Relaxed structures from a DFT study of gaseous PCl2(SH); name: dichloro(sulfanyl)phosphine

They can include metastable forms and fragments. An ion may have rearranged or come apart. Learned potentials proposed many of the starting structures.

The neutral form of PCl2(SH) (2 Cl, 1 H, 1 P and 1 S atoms, singlet), relaxed in ωB97X-D3(BJ):
5
pbc="F F F"
P 0.54 0.532 0.166
Cl -0.746 1.725 -0.902
Cl 1.715 -0.155 -1.359
S -0.573 -1.223 0.425
H -0.937 -0.879 1.67

The cation of PCl2(SH) (2 Cl, 1 H, 1 P and 1 S atoms, charge +1, doublet), relaxed in ωB97X-D3(BJ):
5
pbc="F F F"
P 0.512 0.378 -0.078
Cl -0.804 1.678 -0.717
Cl 1.676 -0.21 -1.526
S -0.298 -1.285 0.75
H -1.086 -0.561 1.571

The anion of PCl2(SH) (2 Cl, 1 H, 1 P and 1 S atoms, charge -1, doublet), relaxed in ωB97X-D3(BJ):
5
pbc="F F F"
P 0.705 0.202 -0.578
Cl -0.617 2.267 -0.162
Cl 1.854 -1.748 -0.899
S -0.586 -0.89 0.678
H -1.356 0.169 0.961

The neutral form of PCl(SH) (1 Cl, 1 H, 1 P and 1 S atoms, doublet), relaxed in ωB97X-D3(BJ):
4
pbc="F F F"
P -0.126 -0.189 0.986
Cl -2.015 -0.801 0.53
S 0.458 0.303 -0.955
H 1.682 0.687 -0.561

The cation of PCl(SH) (1 Cl, 1 H, 1 P and 1 S atoms, charge +1, singlet), relaxed in ωB97X-D3(BJ):
4
pbc="F F F"
P -0.142 -0.201 0.885
Cl -1.979 -0.773 0.566
S 0.444 0.314 -0.941
H 1.677 0.66 -0.51

The anion of PCl(SH) (1 Cl, 1 H, 1 P and 1 S atoms, charge -1, singlet), relaxed in ωB97X-D3(BJ):
4
pbc="F F F"
P -0.324 0.284 1.13
Cl -1.795 -1.162 0.396
S 0.574 0.898 -0.654
H 1.544 -0.02 -0.872
